Relaxed structures: Pnma Sr2Si(100) on Pm-3m LaAlO3(110)

2 cells of Sr2Si(100) on 5 of LaAlO3(110), with [010] along [1-10]; the film is strained by +4.3% and −1.3% in the plane and −0.9% along its normal. The learned potential PET-MAD placed the film on the substrate, for up to three pairs of terminations. DFT then relaxed up to 6 Å on each side of the interface, with the rest of the substrate held and the rest of the film rigid, and the same atoms of each slab alone.

The interface (35 Al, 35 La, 105 O, 24 Si and 48 Sr atoms), relaxed in r2SCAN+rVV10:
247
Lattice="0 5.3384 0 -18.8742 0 0 0 0 57.6" pbc="T T F"
O -16.986 4.324 7.221
O -13.211 4.324 7.221
O -9.436 4.324 7.221
O -5.662 4.324 7.221
O -1.887 4.324 7.221
O -15.099 2.528 8.121
O -11.324 2.528 8.121
O -7.549 2.528 8.121
O -3.774 2.528 8.121
O 0.001 2.528 8.121
La -15.099 5.275 8.185
La -11.324 5.275 8.185
La -7.549 5.275 8.185
La -3.774 5.275 8.185
La 0.001 5.275 8.185
Al -16.985 2.824 8.295
Al -13.21 2.824 8.295
Al -9.436 2.824 8.295
Al -5.661 2.824 8.295
Al -1.886 2.824 8.295
O -16.985 1.278 9.43
O -13.21 1.278 9.43
O -9.436 1.278 9.43
O -5.661 1.278 9.43
O -1.886 1.278 9.43
O -16.987 3.895 9.747
O -13.212 3.895 9.747
O -9.437 3.895 9.747
O -5.662 3.895 9.747
O -1.887 3.895 9.747
Al -16.986 0.003 10.904
O -15.099 0.019 10.905
Al -13.211 0.003 10.904
O -11.324 0.019 10.905
Al -9.436 0.003 10.904
O -7.549 0.019 10.905
Al -5.661 0.003 10.904
O -3.775 0.019 10.905
Al -1.887 0.003 10.904
O 0 0.019 10.905
La -15.101 2.647 10.931
La -11.326 2.647 10.931
La -7.551 2.647 10.931
La -3.777 2.647 10.931
La -0.002 2.647 10.931
O -16.986 1.38 12.198
O -13.211 1.38 12.198
O -9.436 1.38 12.198
O -5.662 1.38 12.198
O -1.887 1.38 12.198
O -16.985 4.064 12.313
O -13.21 4.064 12.313
O -9.435 4.064 12.313
O -5.66 4.064 12.313
O -1.885 4.064 12.313
La -15.099 0 13.581
La -11.325 0 13.581
La -7.55 0 13.581
La -3.775 0 13.581
La 0 0 13.581
Al -16.987 2.669 13.581
O -15.099 2.669 13.581
Al -13.212 2.669 13.581
O -11.325 2.669 13.581
Al -9.437 2.669 13.581
O -7.55 2.669 13.581
Al -5.662 2.669 13.581
O -3.775 2.669 13.581
Al -1.887 2.669 13.581
O 0 2.669 13.581
O -16.987 1.335 14.915
O -13.212 1.335 14.915
O -9.437 1.335 14.915
O -5.662 1.335 14.915
O -1.887 1.335 14.915
O -16.987 4.004 14.915
O -13.212 4.004 14.915
O -9.437 4.004 14.915
O -5.662 4.004 14.915
O -1.887 4.004 14.915
Al -16.987 0 16.25
O -15.099 0 16.25
Al -13.212 0 16.25
O -11.325 0 16.25
Al -9.437 0 16.25
O -7.55 0 16.25
Al -5.662 0 16.25
O -3.775 0 16.25
Al -1.887 0 16.25
O 0 0 16.25
La -15.099 2.669 16.25
La -11.325 2.669 16.25
La -7.55 2.669 16.25
La -3.775 2.669 16.25
La 0 2.669 16.25
O -16.987 1.335 17.585
O -13.212 1.335 17.585
O -9.437 1.335 17.585
O -5.662 1.335 17.585
O -1.887 1.335 17.585
O -16.987 4.004 17.585
O -13.212 4.004 17.585
O -9.437 4.004 17.585
O -5.662 4.004 17.585
O -1.887 4.004 17.585
La -15.099 0 18.919
La -11.325 0 18.919
La -7.55 0 18.919
La -3.775 0 18.919
La 0 0 18.919
Al -16.987 2.669 18.919
O -15.099 2.669 18.919
Al -13.212 2.669 18.919
O -11.325 2.669 18.919
Al -9.437 2.669 18.919
O -7.55 2.669 18.919
Al -5.662 2.669 18.919
O -3.775 2.669 18.919
Al -1.887 2.669 18.919
O 0 2.669 18.919
O -13.214 4.026 20.223
O -16.991 4.078 20.184
O -9.432 4.065 20.191
O -5.691 4.1 20.16
O -1.858 4.084 20.181
O -16.961 1.395 20.325
O -13.21 1.362 20.291
O -9.464 1.384 20.311
O -5.664 1.415 20.356
O -1.885 1.407 20.358
La -7.566 2.65 21.544
O -15.085 0.01 21.595
O -11.336 0.008 21.585
O -18.864 0.06 21.637
O -7.563 0.061 21.629
La -11.328 2.649 21.565
La -18.869 2.651 21.562
La -15.093 2.653 21.564
La -3.768 2.657 21.601
Al -16.984 5.335 21.612
Al -13.21 5.328 21.589
Al -9.447 5.337 21.603
Al -5.644 5.326 21.63
O -3.773 5.322 21.565
Al -1.901 5.326 21.648
O -5.742 3.817 22.686
O -1.82 3.84 22.735
O -16.967 3.86 22.734
O -9.452 3.878 22.75
O -13.201 3.936 22.843
O -13.207 1.3 23.03
O -16.934 1.216 23.118
O -9.491 1.236 23.091
O -5.628 1.163 23.191
O -1.924 1.171 23.219
Al -5.669 2.776 24.112
Al -16.979 2.794 24.176
Al -13.198 2.751 24.231
Al -9.451 2.801 24.187
Al -1.883 2.785 24.158
La -15.034 0.006 24.314
O -18.836 2.545 24.284
O -7.591 2.522 24.294
O -3.784 2.658 24.287
La -11.383 5.33 24.325
La -7.613 5.299 24.33
O -15.1 2.516 24.384
O -11.309 2.496 24.397
La -18.822 5.281 24.406
La -3.775 0.036 24.757
O -5.748 4.173 25.273
O -16.856 4.26 25.285
O -9.571 4.263 25.299
O -13.192 4.064 25.444
O -1.82 4.139 25.376
Sr -15.138 3.285 27.024
Sr -11.28 3.334 27.193
Sr -5.812 3.276 27.423
Sr -1.853 3.382 27.661
Si -3.933 0.668 28.133
Si -13.348 0.793 28.097
Si -17.928 3.196 28.925
Si -8.603 3.204 28.941
Sr -16.427 0.577 29.359
Sr -7.092 0.572 29.485
Sr -10.76 0.665 30.185
Sr -1.202 0.675 30.378
Sr -13.976 3.25 30.742
Sr -4.617 3.22 30.927
Sr -17.805 3.26 31.985
Sr -8.445 3.257 31.996
Si -16.152 0.587 32.661
Si -6.715 0.587 32.661
Si -11.432 3.254 32.721
Si -1.995 3.254 32.721
Sr -13.09 0.571 33.464
Sr -3.653 0.571 33.464
Sr -18.724 0.574 34.559
Sr -9.287 0.574 34.559
Sr -15.376 3.235 34.836
Sr -5.939 3.235 34.836
Sr -11.571 3.239 35.928
Sr -2.134 3.239 35.928
Si -13.224 0.552 36.669
Si -3.787 0.552 36.669
Si -17.944 3.227 36.734
Si -8.507 3.227 36.734
Sr -16.289 0.573 37.475
Sr -6.852 0.573 37.475
Sr -10.655 0.567 38.566
Sr -1.218 0.567 38.566
Sr -14.005 3.243 38.844
Sr -4.568 3.243 38.844
Sr -17.807 3.241 39.94
Sr -8.37 3.241 39.94
Si -16.152 0.587 40.682
Si -6.715 0.587 40.682
Si -11.432 3.254 40.742
Si -1.995 3.254 40.742
Sr -13.09 0.571 41.485
Sr -3.653 0.571 41.485
Sr -18.724 0.574 42.58
Sr -9.287 0.574 42.58
Sr -15.376 3.235 42.857
Sr -5.939 3.235 42.857
Sr -11.571 3.239 43.949
Sr -2.134 3.239 43.949
Si -13.224 0.552 44.69
Si -3.787 0.552 44.69
Si -17.944 3.227 44.755
Si -8.507 3.227 44.755
Sr -16.298 0.558 45.434
Sr -6.861 0.558 45.434
Sr -10.667 0.564 46.62
Sr -1.23 0.564 46.62
Sr -13.994 3.227 46.922
Sr -4.557 3.227 46.922
Sr -17.682 3.232 47.947
Sr -8.245 3.232 47.947
Si -16.256 0.563 48.571
Si -6.819 0.563 48.571
Si -11.367 3.232 48.997
Si -1.93 3.232 48.997
Sr -13.442 0.561 49.682
Sr -4.005 0.561 49.682
Sr -9.522 0.558 50.272
Sr -0.085 0.558 50.272

The strained slab of Pnma Sr2Si(100) alone (24 Si and 48 Sr atoms), relaxed in r2SCAN+rVV10:
72
Lattice="0 5.3384 0 -18.8742 0 0 0 0 38.4" pbc="T T F"
Sr -15.163 3.269 7.631
Sr -5.726 3.268 7.631
Sr -11.249 3.264 8.167
Sr -1.813 3.262 8.168
Si -13.334 0.596 8.883
Si -3.897 0.596 8.883
Si -17.87 3.269 9.352
Si -8.433 3.267 9.352
Sr -16.448 0.599 9.942
Sr -7.011 0.597 9.942
Sr -10.706 0.595 10.935
Sr -1.269 0.593 10.936
Sr -14.039 3.262 11.296
Sr -4.602 3.26 11.297
Sr -17.855 3.268 12.464
Sr -8.418 3.268 12.464
Si -16.19 0.604 13.156
Si -6.753 0.604 13.156
Si -11.47 3.271 13.216
Si -2.033 3.271 13.216
Sr -13.128 0.588 13.959
Sr -3.691 0.588 13.959
Sr -18.762 0.591 15.054
Sr -9.325 0.591 15.054
Sr -15.414 3.252 15.331
Sr -5.977 3.252 15.331
Sr -11.609 3.256 16.423
Sr -2.172 3.256 16.423
Si -13.262 0.569 17.164
Si -3.825 0.569 17.164
Si -17.982 3.244 17.229
Si -8.545 3.244 17.229
Sr -16.327 0.59 17.97
Sr -6.89 0.59 17.97
Sr -10.693 0.584 19.061
Sr -1.256 0.584 19.061
Sr -14.043 3.26 19.339
Sr -4.606 3.26 19.339
Sr -17.845 3.257 20.435
Sr -8.407 3.257 20.435
Si -16.19 0.604 21.177
Si -6.753 0.604 21.177
Si -11.47 3.271 21.237
Si -2.033 3.271 21.237
Sr -13.128 0.588 21.98
Sr -3.691 0.588 21.98
Sr -18.762 0.591 23.075
Sr -9.325 0.591 23.075
Sr -15.414 3.252 23.352
Sr -5.977 3.252 23.352
Sr -11.609 3.256 24.444
Sr -2.172 3.256 24.444
Si -13.262 0.569 25.185
Si -3.825 0.569 25.185
Si -17.982 3.244 25.25
Si -8.545 3.244 25.25
Sr -16.336 0.575 25.929
Sr -6.899 0.575 25.929
Sr -10.704 0.581 27.115
Sr -1.267 0.581 27.115
Sr -14.032 3.244 27.417
Sr -4.595 3.244 27.417
Sr -17.72 3.248 28.442
Sr -8.283 3.248 28.442
Si -16.294 0.58 29.066
Si -6.856 0.58 29.066
Si -11.405 3.249 29.491
Si -1.968 3.249 29.491
Sr -13.48 0.578 30.177
Sr -4.043 0.578 30.177
Sr -9.56 0.574 30.766
Sr -0.123 0.574 30.766
